Relaxed surfaces of AlTi4N3 (P63/mmc)

Miller indices refer to the conventional cell with roughly a = 3.0 Å, c = 23.4 Å. A slab's termination, or an adsorbate's site, needn't be the most stable one. Unless it was free, the lattice is the bulk crystal's, which may come from another functional.

A (0001) slab with Cl added as an adsorbate (Al8ClN24Ti32), relaxed in RPBE with the first 32 atoms held:
65
Lattice="6.0242 0 0 -3.0121 5.2171 0 0 0 36.0642" pbc="T T F"
Al 1.506 0.87 6.096
Al 4.518 0.87 6.096
Al 0 3.478 6.096
Al 3.012 3.478 6.096
Ti 0 0 8.359
Ti 3.012 0 8.359
Ti -1.506 2.609 8.359
Ti 1.506 2.609 8.359
N 0 1.739 9.515
N 3.012 1.739 9.515
N -1.506 4.348 9.515
N 1.506 4.348 9.515
Ti 1.506 0.87 10.735
Ti 4.518 0.87 10.735
Ti 0 3.478 10.735
Ti 3.012 3.478 10.735
N 0 0 12.007
N 3.012 0 12.007
N -1.506 2.609 12.007
N 1.506 2.609 12.007
Ti 0 1.739 13.28
Ti 3.012 1.739 13.28
Ti -1.506 4.348 13.28
Ti 1.506 4.348 13.28
N 1.506 0.87 14.499
N 4.518 0.87 14.499
N 0 3.478 14.499
N 3.012 3.478 14.499
Ti 0 0 15.649
Ti 3.012 0 15.649
Ti -1.506 2.609 15.649
Ti 1.506 2.609 15.649
Al 0 1.739 17.918
Al 3.012 1.738 17.918
Al -1.506 4.348 17.918
Al 1.506 4.348 17.918
Ti 0 0 20.181
Ti 3.012 0 20.18
Ti -1.506 2.608 20.181
Ti 1.506 2.608 20.181
N 1.505 0.87 21.333
N 4.519 0.87 21.333
N 0 3.477 21.333
N 3.012 3.478 21.333
Ti 0 1.739 22.557
Ti 3.012 1.739 22.552
Ti -1.506 4.348 22.552
Ti 1.506 4.348 22.552
N 0 0 23.821
N 3.012 0 23.816
N -1.506 2.608 23.821
N 1.506 2.608 23.821
Ti 1.519 0.862 25.092
Ti 4.506 0.862 25.092
Ti 0 3.492 25.092
Ti 3.012 3.478 25.093
N 0 1.739 26.3
N 3.012 1.729 26.327
N -1.498 4.352 26.327
N 1.498 4.352 26.327
Ti 3.012 0 27.426
Ti 1.515 2.614 27.451
Ti 4.509 2.614 27.451
Ti 3.012 5.207 27.451
Cl 0 1.739 29.298
